Relaxed structures from a DFT study of these cases:
- MoO2Cl2 adsorbed on a full inhibitor layer of iodoethane (bound by EtI + H* → C2H5* + HI; 4.5 per nm²) on amorphous Al2O3 with 7.2 OH per nm²
- the reaction O-H* + MoO2Cl2 → O-MoO2Cl* + HCl at a full inhibitor layer of iodoethane (bound by EtI + H* → C2H5* + HI; 4.5 per nm²) on amorphous Al2O3 with 7.2 OH per nm²
- the reaction O-[C2H5]* + MoO2Cl2 → O-MoO2Cl* + [C2H5]Cl at a full inhibitor layer of iodoethane (bound by EtI + H* → C2H5* + HI; 4.5 per nm²) on amorphous Al2O3 with 7.2 OH per nm²
- MoO2Cl2 adsorbed on a full inhibitor layer of iodoethane (bound by EtI + H* → C2H5* + HI; 4.5 per nm²), less one molecule per cell, on amorphous Al2O3 with 7.2 OH per nm²
- the reaction O-H* + MoO2Cl2 → O-MoO2Cl* + HCl at a full inhibitor layer of iodoethane (bound by EtI + H* → C2H5* + HI; 4.5 per nm²), less one molecule per cell, on amorphous Al2O3 with 7.2 OH per nm²
- the reaction O-[C2H5]* + MoO2Cl2 → O-MoOCl2(O[C2H5])* at a full inhibitor layer of iodoethane (bound by EtI + H* → C2H5* + HI; 4.5 per nm²), less one molecule per cell, on amorphous Al2O3 with 7.2 OH per nm²

They can include metastable forms and reference structures, such as a clean host or a free molecule. Learned potentials proposed many of the starting structures, and made any amorphous part.

A slab (Al36C10Cl2H34MoO63), relaxed in r2SCAN+rVV10 with the first 52 atoms held:
146
Lattice="10.3634 0 0 -0.0736 10.699 0 0 0 27.5" pbc="T T F"
H 0.559 4.656 6
H 9.607 0.713 6.199
H 5.632 10.403 6.731
O 0.467 5.129 6.829
O 9.748 10.666 6.761
H 9.216 6.821 7.071
O 5.081 10.394 7.52
H 5.85 3.325 7.611
H 1.074 0.032 7.696
O 8.667 6.339 7.703
O 9.895 2.857 7.856
O 7.309 9.059 7.923
O 7.394 1.112 8.008
O 5.21 2.731 8.013
O 2.407 3.369 8.13
Al 9.449 4.684 8.081
Al 1.776 5.05 8.104
O 2.843 6.349 8.106
Al 8.641 10.293 8.097
O 1.708 0.529 8.281
Al 1.059 2.227 8.485
Al 5.694 1.061 8.626
O 7.882 4.029 8.639
O 9.609 8.793 8.656
Al 8.473 2.212 8.85
Al 5.698 9.097 8.78
Al 8.071 7.672 8.858
O 3.776 9.044 9.201
Al 3.864 3.176 9.336
O 0.419 4.942 9.326
O 9.387 0.712 9.424
Al 3.141 7.388 9.432
O 4.031 1.361 9.509
O 6.329 7.542 9.528
Al 2.936 10.63 9.5
O 5.972 10.427 9.972
Al 6.879 4.149 10.114
O 0.801 2.328 10.245
O 5.134 4.168 10.174
Al 10.305 8.272 10.16
O 1.593 7.613 10.329
O 9.011 7.104 10.36
O 7.605 2.534 10.503
O 2.728 4.054 10.619
Al 0.226 0.58 10.739
O 4.096 6.629 10.674
Al 0.954 4.024 10.781
O 1.936 10.629 10.955
O 7.274 5.504 11.122
Al 5.875 6.843 11.183
O 9.971 9.604 11.252
Al 4.009 4.947 11.604
Al 5.896 10.11 11.645
Al 8.887 5.935 11.702
O 10.072 4.562 11.969
Al 8.002 1.815 12.093
Al 1.979 7.263 12.074
O 9.737 1.328 12.214
O 6.393 8.445 12.208
O 4.391 10.506 12.512
O 6.894 0.538 12.574
O 2.468 5.644 12.552
O 5.231 5.962 12.608
O 0.276 7.439 12.681
Al 2.546 10.392 12.712
O 4.493 3.561 12.759
Al 10.081 9.134 12.894
O 2.722 8.52 13.058
O 7.581 3.119 13.162
O 2.287 1.421 13.327
O 8.63 5.953 13.509
O 0.853 10.227 13.57
Al 0.35 1.21 13.737
Al 3.473 2.581 13.814
Al 5.981 3.318 13.777
Al 9.721 4.406 13.83
Al 7.087 8.53 13.906
O 8.839 8.615 13.991
Al 5.322 0.217 14.058
Al 2.285 5.348 14.287
Al 5.13 6.15 14.303
O 0.318 2.933 14.354
O 5.033 1.89 14.484
Al 9.962 7.088 14.488
O 0.585 5.572 14.568
H 1.265 3.248 14.671
O 2.642 3.747 14.791
O 3.487 6.59 14.834
O 6.48 7.149 14.787
O 6.604 10.01 14.805
O 9.31 0.973 14.928
O 6.023 4.717 14.892
Al 2.836 8.323 14.912
O 3.709 9.988 14.895
Al 7.62 5.619 15.05
O 8.652 4.149 15.299
O 1.005 8.109 15.282
H 3.352 10.5 15.658
Al 8.017 0.066 15.781
H 0.689 8.838 15.839
Al 9.138 2.547 15.88
O 8.831 6.717 15.898
O 7.585 1.701 16.487
O 3.211 8.211 16.841
H 2.06 6.497 16.855
O 8.488 9.669 16.977
H 1.77 2.811 17.147
H 5.756 3.652 17.067
H 4.937 2.094 17.158
H 0.9 4.337 17.181
O 5.342 10.285 17.239
Cl 2.224 0.147 17.298
O 10.084 2.641 17.302
C 9.119 6.546 17.288
H 9.902 5.788 17.401
C 2.711 7.034 17.542
C 5.673 2.732 17.645
C 0.913 3.318 17.604
H 7.495 5.163 17.623
H 9.475 7.502 17.67
C 7.006 2.036 17.777
H 3.571 6.406 17.786
H 7.078 6.885 17.892
C 7.857 6.127 18.005
Mo 4.145 9.503 18.122
C 9.077 10.053 18.212
H 9.3 0.44 18.266
H 6.899 1.113 18.346
H 7.737 2.663 18.295
H 10.087 9.625 18.27
H 1.101 8.078 18.536
H 5.303 2.977 18.643
C 1.922 7.404 18.78
O 4.913 8.19 18.866
C 1.113 3.382 19.103
H 8.04 5.982 19.071
H 1.501 6.494 19.214
H 2.051 3.886 19.35
H 8.155 8.486 19.387
C 8.257 9.572 19.392
H 7.249 9.99 19.371
H 1.152 2.372 19.514
H 0.288 3.917 19.584
H 2.539 7.861 19.558
Cl 3.952 0.06 20.027
H 8.731 9.871 20.329

A slab (Al36C10Cl2H34MoO63), relaxed in r2SCAN+rVV10 with the first 52 atoms held:
146
Lattice="10.3634 0 0 -0.0736 10.699 0 0 0 27.5" pbc="T T F"
H 0.559 4.656 6
H 9.607 0.713 6.199
H 5.632 10.403 6.731
O 0.467 5.129 6.829
O 9.748 10.666 6.761
H 9.216 6.821 7.071
O 5.081 10.394 7.52
H 5.85 3.325 7.611
H 1.074 0.032 7.696
O 8.667 6.339 7.703
O 9.895 2.857 7.856
O 7.309 9.059 7.923
O 7.394 1.112 8.008
O 5.21 2.731 8.013
O 2.407 3.369 8.13
Al 9.449 4.684 8.081
Al 1.776 5.05 8.104
O 2.843 6.349 8.106
Al 8.641 10.293 8.097
O 1.708 0.529 8.281
Al 1.059 2.227 8.485
Al 5.694 1.061 8.626
O 7.882 4.029 8.639
O 9.609 8.793 8.656
Al 8.473 2.212 8.85
Al 5.698 9.097 8.78
Al 8.071 7.672 8.858
O 3.776 9.044 9.201
Al 3.864 3.176 9.336
O 0.419 4.942 9.326
O 9.387 0.712 9.424
Al 3.141 7.388 9.432
O 4.031 1.361 9.509
O 6.329 7.542 9.528
Al 2.936 10.63 9.5
O 5.972 10.427 9.972
Al 6.879 4.149 10.114
O 0.801 2.328 10.245
O 5.134 4.168 10.174
Al 10.305 8.272 10.16
O 1.593 7.613 10.329
O 9.011 7.104 10.36
O 7.605 2.534 10.503
O 2.728 4.054 10.619
Al 0.226 0.58 10.739
O 4.096 6.629 10.674
Al 0.954 4.024 10.781
O 1.936 10.629 10.955
O 7.274 5.504 11.122
Al 5.875 6.843 11.183
O 9.971 9.604 11.252
Al 4.009 4.947 11.604
Al 5.888 10.11 11.641
Al 8.891 5.928 11.698
O 10.06 4.559 11.943
Al 8.004 1.819 12.089
Al 1.991 7.272 12.084
O 9.723 1.312 12.213
O 6.386 8.448 12.208
O 4.389 10.518 12.5
O 6.876 0.553 12.582
O 2.486 5.657 12.57
O 5.235 5.965 12.618
O 4.535 3.548 12.726
O 0.274 7.428 12.667
Al 2.547 10.405 12.689
Al 10.097 9.13 12.899
O 2.709 8.553 13.071
O 7.63 3.138 13.161
O 2.338 1.407 13.328
O 8.63 5.915 13.513
O 0.846 10.252 13.565
Al 0.36 1.233 13.722
Al 3.521 2.578 13.795
Al 6.014 3.33 13.753
Al 9.715 4.351 13.811
Al 7.084 8.508 13.902
Al 5.371 0.229 14.027
O 8.833 8.613 13.972
O 0.402 2.95 14.206
Al 2.295 5.363 14.318
Al 5.135 6.14 14.322
O 5.091 1.906 14.477
H 1.321 3.264 14.538
O 0.577 5.521 14.546
Al 9.975 7.044 14.45
O 2.714 3.759 14.775
O 6.498 7.13 14.795
O 6.65 10.008 14.805
O 6.05 4.698 14.902
O 3.505 6.591 14.87
Al 2.857 8.344 14.939
O 3.942 9.946 14.922
O 9.353 1.049 14.995
Al 7.64 5.591 15.057
O 0.985 8.055 15.194
O 8.698 4.094 15.339
Al 8.1 0.006 15.712
O 8.853 6.704 15.872
H 4.016 9.979 15.893
H 0.785 8.463 16.045
H 1.093 0.689 16.138
Al 9.083 2.549 16.102
H 2.162 2.11 16.326
O 7.589 1.559 16.558
O 3.028 8.59 16.708
H 4.883 1.04 16.844
C 1.428 1.473 16.826
O 8.475 9.594 16.943
O 0.263 2.283 17.108
C 9.079 6.588 17.267
H 9.771 5.757 17.441
H 2.037 6.897 17.375
H 7.262 5.457 17.55
H 5.806 10.426 17.542
H 3.774 6.903 17.636
C 2.883 7.55 17.646
H 9.55 7.501 17.632
H 2.714 0.041 17.723
C 5.556 0.765 17.657
C 6.728 1.713 17.707
H 6.384 2.749 17.722
H 7.094 7.225 17.751
C 7.742 6.367 17.938
O 8.831 3.496 17.995
H 9.447 0.356 18.12
C 2.032 0.826 18.053
H 10.205 9.513 18.052
C 9.202 9.97 18.09
Cl 2.086 4.223 18.253
H 4.998 0.836 18.592
H 7.326 1.545 18.606
H 1.275 0.35 18.671
H 2.579 1.541 18.665
Mo -0.016 3.451 18.847
H 7.845 6.216 19.012
C 2.666 8.083 19.047
H 1.737 8.655 19.112
H 3.489 8.739 19.341
C 8.517 9.555 19.377
H 7.51 9.975 19.429
H 8.435 8.472 19.455
H 2.606 7.259 19.761
O -0.001 2.155 19.908
H 9.084 9.921 20.236
Cl 10.082 5.199 20.306

A slab (Al36C10Cl2H34MoO63), relaxed in r2SCAN+rVV10 with the first 52 atoms held:
146
Lattice="10.3634 0 0 -0.0736 10.699 0 0 0 27.5" pbc="T T F"
H 0.559 4.656 6
H 9.607 0.713 6.199
H 5.632 10.403 6.731
O 0.467 5.129 6.829
O 9.748 10.666 6.761
H 9.216 6.821 7.071
O 5.081 10.394 7.52
H 5.85 3.325 7.611
H 1.074 0.032 7.696
O 8.667 6.339 7.703
O 9.895 2.857 7.856
O 7.309 9.059 7.923
O 7.394 1.112 8.008
O 5.21 2.731 8.013
O 2.407 3.369 8.13
Al 9.449 4.684 8.081
Al 1.776 5.05 8.104
O 2.843 6.349 8.106
Al 8.641 10.293 8.097
O 1.708 0.529 8.281
Al 1.059 2.227 8.485
Al 5.694 1.061 8.626
O 7.882 4.029 8.639
O 9.609 8.793 8.656
Al 8.473 2.212 8.85
Al 5.698 9.097 8.78
Al 8.071 7.672 8.858
O 3.776 9.044 9.201
Al 3.864 3.176 9.336
O 0.419 4.942 9.326
O 9.387 0.712 9.424
Al 3.141 7.388 9.432
O 4.031 1.361 9.509
O 6.329 7.542 9.528
Al 2.936 10.63 9.5
O 5.972 10.427 9.972
Al 6.879 4.149 10.114
O 0.801 2.328 10.245
O 5.134 4.168 10.174
Al 10.305 8.272 10.16
O 1.593 7.613 10.329
O 9.011 7.104 10.36
O 7.605 2.534 10.503
O 2.728 4.054 10.619
Al 0.226 0.58 10.739
O 4.096 6.629 10.674
Al 0.954 4.024 10.781
O 1.936 10.629 10.955
O 7.274 5.504 11.122
Al 5.875 6.843 11.183
O 9.971 9.604 11.252
Al 4.009 4.947 11.604
Al 5.895 10.11 11.644
Al 8.887 5.934 11.702
O 10.071 4.563 11.968
Al 8.001 1.815 12.095
Al 1.98 7.263 12.075
O 9.735 1.327 12.214
O 6.392 8.445 12.209
O 4.391 10.503 12.511
O 6.889 0.54 12.577
O 2.469 5.644 12.552
O 5.231 5.964 12.609
O 0.277 7.44 12.681
Al 2.547 10.394 12.711
O 4.496 3.561 12.756
Al 10.084 9.136 12.895
O 2.723 8.522 13.057
O 7.582 3.12 13.162
O 2.287 1.426 13.315
O 8.629 5.953 13.509
O 0.855 10.229 13.572
Al 0.351 1.211 13.737
Al 3.474 2.583 13.811
Al 5.981 3.32 13.776
Al 9.722 4.407 13.831
Al 7.089 8.529 13.906
O 8.84 8.616 13.991
Al 5.326 0.22 14.054
Al 2.286 5.348 14.288
Al 5.129 6.151 14.304
O 0.321 2.934 14.35
O 5.033 1.891 14.482
Al 9.963 7.089 14.489
O 0.585 5.571 14.568
H 1.263 3.246 14.669
O 2.649 3.749 14.792
O 3.486 6.592 14.834
O 6.48 7.149 14.788
O 6.604 10.008 14.805
O 9.309 0.975 14.929
O 6.023 4.717 14.893
Al 2.835 8.326 14.913
O 3.706 9.993 14.893
Al 7.619 5.619 15.05
O 8.651 4.148 15.302
O 1.003 8.11 15.282
H 3.348 10.507 15.655
Al 8.017 0.063 15.782
H 0.683 8.836 15.841
Al 9.131 2.545 15.884
O 8.831 6.717 15.898
O 7.584 1.697 16.491
O 3.213 8.214 16.839
H 2.054 6.504 16.86
O 8.494 9.665 16.976
H 5.748 3.645 17.056
H 0.895 4.335 17.142
H 4.932 2.085 17.156
H 1.771 2.811 17.19
O 5.339 10.288 17.232
Cl 2.217 0.141 17.302
O 10.083 2.638 17.301
C 9.112 6.545 17.289
H 9.888 5.78 17.407
C 2.702 7.046 17.548
C 5.666 2.728 17.641
C 0.901 3.333 17.605
H 7.474 5.175 17.613
H 9.473 7.499 17.674
C 7 2.036 17.779
H 3.559 6.416 17.805
H 7.071 6.9 17.881
C 7.842 6.136 17.999
Mo 4.145 9.508 18.12
C 9.08 10.055 18.211
H 9.294 0.444 18.264
H 7.728 2.668 18.296
H 10.093 9.635 18.269
H 6.895 1.115 18.352
H 1.091 8.108 18.519
H 5.293 2.979 18.637
C 1.907 7.433 18.776
O 4.915 8.197 18.866
C 1.063 3.456 19.107
H 8.016 5.988 19.066
H 1.481 6.529 19.218
H 1.998 3.965 19.359
H 8.174 8.481 19.39
C 8.264 9.569 19.392
H 7.251 9.977 19.369
H 0.228 4.011 19.544
H 1.086 2.461 19.557
H 2.52 7.897 19.554
Cl 3.964 0.074 20.019
H 8.735 9.875 20.329

A slab (Al36C10H34O61), relaxed in r2SCAN+rVV10 with the first 52 atoms held:
141
Lattice="10.3634 0 0 -0.0736 10.699 0 0 0 27.5" pbc="T T F"
H 0.559 4.656 6
H 9.607 0.713 6.199
H 5.632 10.403 6.731
O 0.467 5.129 6.829
O 9.748 10.666 6.761
H 9.216 6.821 7.071
O 5.081 10.394 7.52
H 5.85 3.325 7.611
H 1.074 0.032 7.696
O 8.667 6.339 7.703
O 9.895 2.857 7.856
O 7.309 9.059 7.923
O 7.394 1.112 8.008
O 5.21 2.731 8.013
O 2.407 3.369 8.13
Al 9.449 4.684 8.081
Al 1.776 5.05 8.104
O 2.843 6.349 8.106
Al 8.641 10.293 8.097
O 1.708 0.529 8.281
Al 1.059 2.227 8.485
Al 5.694 1.061 8.626
O 7.882 4.029 8.639
O 9.609 8.793 8.656
Al 8.473 2.212 8.85
Al 5.698 9.097 8.78
Al 8.071 7.672 8.858
O 3.776 9.044 9.201
Al 3.864 3.176 9.336
O 0.419 4.942 9.326
O 9.387 0.712 9.424
Al 3.141 7.388 9.432
O 4.031 1.361 9.509
O 6.329 7.542 9.528
Al 2.936 10.63 9.5
O 5.972 10.427 9.972
Al 6.879 4.149 10.114
O 0.801 2.328 10.245
O 5.134 4.168 10.174
Al 10.305 8.272 10.16
O 1.593 7.613 10.329
O 9.011 7.104 10.36
O 7.605 2.534 10.503
O 2.728 4.054 10.619
Al 0.226 0.58 10.739
O 4.096 6.629 10.674
Al 0.954 4.024 10.781
O 1.936 10.629 10.955
O 7.274 5.504 11.122
Al 5.875 6.843 11.183
O 9.971 9.604 11.252
Al 4.009 4.947 11.604
Al 5.885 10.11 11.644
Al 8.892 5.933 11.698
O 10.061 4.548 11.958
Al 8.004 1.81 12.089
Al 1.987 7.269 12.082
O 9.738 1.331 12.21
O 6.38 8.449 12.213
O 4.387 10.528 12.504
O 6.891 0.533 12.587
O 2.478 5.652 12.566
O 5.232 5.966 12.617
O 0.267 7.419 12.657
Al 2.549 10.396 12.689
O 4.503 3.562 12.75
Al 10.093 9.121 12.898
O 2.722 8.538 13.067
O 7.603 3.119 13.161
O 2.298 1.422 13.317
O 8.618 5.932 13.503
O 0.866 10.229 13.547
Al 0.381 1.211 13.713
Al 3.492 2.576 13.81
Al 5.994 3.328 13.766
Al 9.7 4.372 13.813
Al 7.078 8.519 13.909
Al 5.362 0.225 14.045
O 8.829 8.599 13.973
Al 2.279 5.356 14.307
Al 5.121 6.149 14.318
O 0.321 2.92 14.356
O 5.065 1.903 14.472
O 0.563 5.525 14.541
Al 9.951 7.047 14.457
H 1.28 3.252 14.65
O 2.636 3.736 14.779
O 6.49 7.134 14.794
O 6.641 10.006 14.834
O 9.372 0.949 14.925
O 6.022 4.707 14.904
O 3.487 6.577 14.874
Al 2.842 8.338 14.938
O 3.91 9.967 14.913
Al 7.618 5.605 15.05
O 0.969 8.048 15.19
O 8.642 4.122 15.305
Al 8.104 0.009 15.735
Al 9.155 2.525 15.868
O 8.844 6.685 15.905
H 3.93 10.023 15.887
H 0.738 8.554 15.979
O 7.621 1.625 16.461
O 3.03 8.612 16.69
H 5.362 3.024 17.044
H 1.192 4.014 17.008
O 8.539 9.639 16.977
H 5.005 1.302 17.201
H 9.938 5.53 17.224
C 9.266 6.394 17.238
O 10.067 2.605 17.319
H 1.753 2.385 17.356
C 0.974 3.121 17.613
H 1.883 7.129 17.575
H 9.809 7.26 17.62
H 0.129 9.431 17.634
C 5.546 2.136 17.651
H 7.511 5.235 17.728
H 3.626 6.898 17.672
C 2.838 7.667 17.709
C 7.022 1.837 17.756
H 9.875 0.327 17.894
C 9.557 9.955 17.907
C 8.049 6.12 18.092
H 7.377 6.981 18.077
H 7.562 2.657 18.235
H 7.195 0.939 18.356
H 5.137 2.301 18.651
C 1.075 3.472 19.084
H 8.334 5.91 19.125
C 2.851 8.343 19.066
H 2.077 9.111 19.116
H 3.816 8.824 19.238
H 2.068 3.859 19.323
H 0.334 4.232 19.345
C 9.164 9.541 19.311
H 8.961 8.471 19.364
H 8.263 10.069 19.628
H 0.885 2.59 19.699
H 2.676 7.619 19.866
H 9.964 9.777 20.017

A slab (Al36C10H34O61), relaxed in r2SCAN+rVV10 with the first 52 atoms held:
141
Lattice="10.3634 0 0 -0.0736 10.699 0 0 0 27.5" pbc="T T F"
H 0.559 4.656 6
H 9.607 0.713 6.199
H 5.632 10.403 6.731
O 0.467 5.129 6.829
O 9.748 10.666 6.761
H 9.216 6.821 7.071
O 5.081 10.394 7.52
H 5.85 3.325 7.611
H 1.074 0.032 7.696
O 8.667 6.339 7.703
O 9.895 2.857 7.856
O 7.309 9.059 7.923
O 7.394 1.112 8.008
O 5.21 2.731 8.013
O 2.407 3.369 8.13
Al 9.449 4.684 8.081
Al 1.776 5.05 8.104
O 2.843 6.349 8.106
Al 8.641 10.293 8.097
O 1.708 0.529 8.281
Al 1.059 2.227 8.485
Al 5.694 1.061 8.626
O 7.882 4.029 8.639
O 9.609 8.793 8.656
Al 8.473 2.212 8.85
Al 5.698 9.097 8.78
Al 8.071 7.672 8.858
O 3.776 9.044 9.201
Al 3.864 3.176 9.336
O 0.419 4.942 9.326
O 9.387 0.712 9.424
Al 3.141 7.388 9.432
O 4.031 1.361 9.509
O 6.329 7.542 9.528
Al 2.936 10.63 9.5
O 5.972 10.427 9.972
Al 6.879 4.149 10.114
O 0.801 2.328 10.245
O 5.134 4.168 10.174
Al 10.305 8.272 10.16
O 1.593 7.613 10.329
O 9.011 7.104 10.36
O 7.605 2.534 10.503
O 2.728 4.054 10.619
Al 0.226 0.58 10.739
O 4.096 6.629 10.674
Al 0.954 4.024 10.781
O 1.936 10.629 10.955
O 7.274 5.504 11.122
Al 5.875 6.843 11.183
O 9.971 9.604 11.252
Al 4.009 4.947 11.604
Al 5.884 10.111 11.644
Al 8.893 5.933 11.698
O 10.061 4.547 11.957
Al 8.004 1.81 12.089
Al 1.988 7.27 12.082
O 9.738 1.331 12.209
O 6.377 8.448 12.212
O 4.387 10.528 12.507
O 6.89 0.533 12.587
O 2.478 5.652 12.564
O 5.232 5.967 12.616
O 0.268 7.419 12.656
Al 2.548 10.397 12.689
O 4.506 3.56 12.75
Al 10.094 9.121 12.898
O 2.721 8.54 13.068
O 7.603 3.118 13.162
O 2.3 1.423 13.319
O 8.618 5.932 13.503
O 0.865 10.231 13.547
Al 0.382 1.214 13.712
Al 3.493 2.578 13.811
Al 5.994 3.328 13.768
Al 9.698 4.37 13.813
Al 7.078 8.517 13.906
Al 5.362 0.224 14.048
O 8.829 8.6 13.972
Al 2.279 5.356 14.306
Al 5.121 6.151 14.317
O 0.323 2.922 14.352
O 5.064 1.903 14.478
O 0.563 5.524 14.54
Al 9.951 7.046 14.455
H 1.276 3.253 14.649
O 2.643 3.74 14.782
O 6.492 7.135 14.795
O 6.642 10.003 14.831
O 9.371 0.955 14.921
O 6.023 4.711 14.901
O 3.486 6.58 14.87
Al 2.841 8.341 14.94
O 3.911 9.966 14.918
Al 7.619 5.607 15.052
O 0.969 8.047 15.188
O 8.638 4.12 15.305
Al 8.042 10.695 15.724
Al 9.137 2.522 15.875
O 8.849 6.681 15.906
H 3.931 10.025 15.892
H 0.738 8.546 15.982
O 7.614 1.599 16.464
O 3.02 8.608 16.695
O 8.57 9.618 16.949
H 1.214 3.969 17.015
H 4.972 2.066 17.062
H 5.905 3.544 17.244
H 9.981 5.526 17.195
C 9.301 6.384 17.23
H 1.724 2.317 17.334
O 10.046 2.606 17.327
H 2.211 6.808 17.336
H 4.694 6.601 17.412
C 0.974 3.075 17.611
H 9.846 7.253 17.605
C 5.721 2.561 17.68
C 2.828 7.647 17.7
H 0.134 9.396 17.671
C 6.994 1.751 17.76
H 7.58 5.194 17.756
H 9.904 0.315 17.856
C 9.567 9.948 17.897
H 6.792 0.748 18.15
C 8.106 6.091 18.107
H 7.417 6.937 18.102
C 4.151 7.107 18.214
H 7.728 2.222 18.421
H 2.272 8.102 18.533
H 4.774 7.924 18.583
H 5.312 2.697 18.684
H 3.995 6.392 19.027
C 1.104 3.401 19.085
H 8.415 5.889 19.134
H 2.116 3.743 19.318
C 9.122 9.591 19.302
H 0.399 4.187 19.364
H 8.88 8.529 19.376
H 8.232 10.16 19.576
H 0.885 2.519 19.69
H 9.911 9.819 20.023

A slab (Al36C10Cl2H34MoO63), relaxed in r2SCAN+rVV10 with the first 52 atoms held:
146
Lattice="10.3634 0 0 -0.0736 10.699 0 0 0 27.5" pbc="T T F"
H 0.559 4.656 6
H 9.607 0.713 6.199
H 5.632 10.403 6.731
O 0.467 5.129 6.829
O 9.748 10.666 6.761
H 9.216 6.821 7.071
O 5.081 10.394 7.52
H 5.85 3.325 7.611
H 1.074 0.032 7.696
O 8.667 6.339 7.703
O 9.895 2.857 7.856
O 7.309 9.059 7.923
O 7.394 1.112 8.008
O 5.21 2.731 8.013
O 2.407 3.369 8.13
Al 9.449 4.684 8.081
Al 1.776 5.05 8.104
O 2.843 6.349 8.106
Al 8.641 10.293 8.097
O 1.708 0.529 8.281
Al 1.059 2.227 8.485
Al 5.694 1.061 8.626
O 7.882 4.029 8.639
O 9.609 8.793 8.656
Al 8.473 2.212 8.85
Al 5.698 9.097 8.78
Al 8.071 7.672 8.858
O 3.776 9.044 9.201
Al 3.864 3.176 9.336
O 0.419 4.942 9.326
O 9.387 0.712 9.424
Al 3.141 7.388 9.432
O 4.031 1.361 9.509
O 6.329 7.542 9.528
Al 2.936 10.63 9.5
O 5.972 10.427 9.972
Al 6.879 4.149 10.114
O 0.801 2.328 10.245
O 5.134 4.168 10.174
Al 10.305 8.272 10.16
O 1.593 7.613 10.329
O 9.011 7.104 10.36
O 7.605 2.534 10.503
O 2.728 4.054 10.619
Al 0.226 0.58 10.739
O 4.096 6.629 10.674
Al 0.954 4.024 10.781
O 1.936 10.629 10.955
O 7.274 5.504 11.122
Al 5.875 6.843 11.183
O 9.971 9.604 11.252
Al 4.009 4.947 11.604
Al 8.89 5.931 11.691
Al 5.919 10.14 11.696
O 10.066 4.549 11.964
Al 8.072 1.79 12.064
Al 1.967 7.253 12.067
O 9.824 1.369 12.217
O 6.342 8.415 12.195
O 7.196 0.373 12.437
O 2.462 5.638 12.553
O 5.219 5.944 12.603
O 0.256 7.421 12.652
Al 2.539 10.379 12.676
O 4.432 10.493 12.716
O 4.502 3.54 12.767
Al 10.057 9.129 12.888
O 2.704 8.515 13.07
O 7.595 3.057 13.174
O 2.315 1.373 13.36
O 8.615 5.924 13.497
O 0.855 10.201 13.563
Al 0.371 1.19 13.757
Al 3.489 2.558 13.818
Al 5.994 3.262 13.787
Al 9.702 4.371 13.814
Al 7.064 8.532 13.86
O 8.815 8.58 13.963
Al 2.265 5.307 14.277
Al 5.126 6.125 14.295
Al 5.127 0.092 14.425
O 0.315 2.916 14.383
Al 9.913 7.05 14.432
O 5.018 1.856 14.512
O 0.565 5.544 14.546
H 1.269 3.231 14.692
O 2.629 3.713 14.793
O 6.472 7.138 14.761
O 6.616 10.008 14.782
O 9.318 0.968 14.928
O 6.026 4.691 14.882
O 3.47 6.534 14.857
Al 2.751 8.216 14.903
Al 7.61 5.606 15.043
O 0.922 8.059 15.227
O 3.817 9.66 15.238
O 8.654 4.144 15.305
H 2.657 0.074 15.781
Al 8.007 0.093 15.754
H 0.603 8.755 15.819
Al 9.177 2.551 15.87
O 8.812 6.711 15.887
O 7.622 1.729 16.496
Cl 1.788 0.671 16.563
O 5.276 0.21 16.775
O 2.896 8.196 16.869
H 1.995 6.37 16.974
O 8.45 9.702 16.973
H 5.077 2.514 17.163
H 10.219 6.016 17.211
C 9.296 6.602 17.222
O 10.086 2.607 17.327
H 1.625 3.413 17.293
H 6.14 3.914 17.262
Mo 4.379 9.496 17.303
C 2.664 6.965 17.599
H 9.518 7.612 17.569
O 5.579 8.361 17.57
C 5.889 2.964 17.732
H 3.618 6.432 17.677
C 7.088 2.047 17.804
H 8.095 4.916 17.815
C 0.729 3.368 17.93
H 0.39 4.403 18.075
C 8.267 5.952 18.116
H 7.329 6.513 18.082
H 9.353 0.435 18.243
H 10.121 9.602 18.173
C 9.113 10.051 18.171
H 6.822 1.112 18.296
H 7.901 2.505 18.374
H 5.537 3.165 18.748
H 1.165 7.835 18.881
C 2.033 7.178 18.954
H 1.446 1.758 19.182
H 8.615 5.935 19.151
C 1.09 2.784 19.285
H 1.695 6.208 19.328
H 8.198 8.477 19.334
C 8.347 9.556 19.383
H 7.359 10.02 19.433
Cl 3.673 10.134 19.369
H 2.727 7.599 19.677
H 1.878 3.371 19.764
H 0.215 2.777 19.939
H 8.887 9.796 20.303
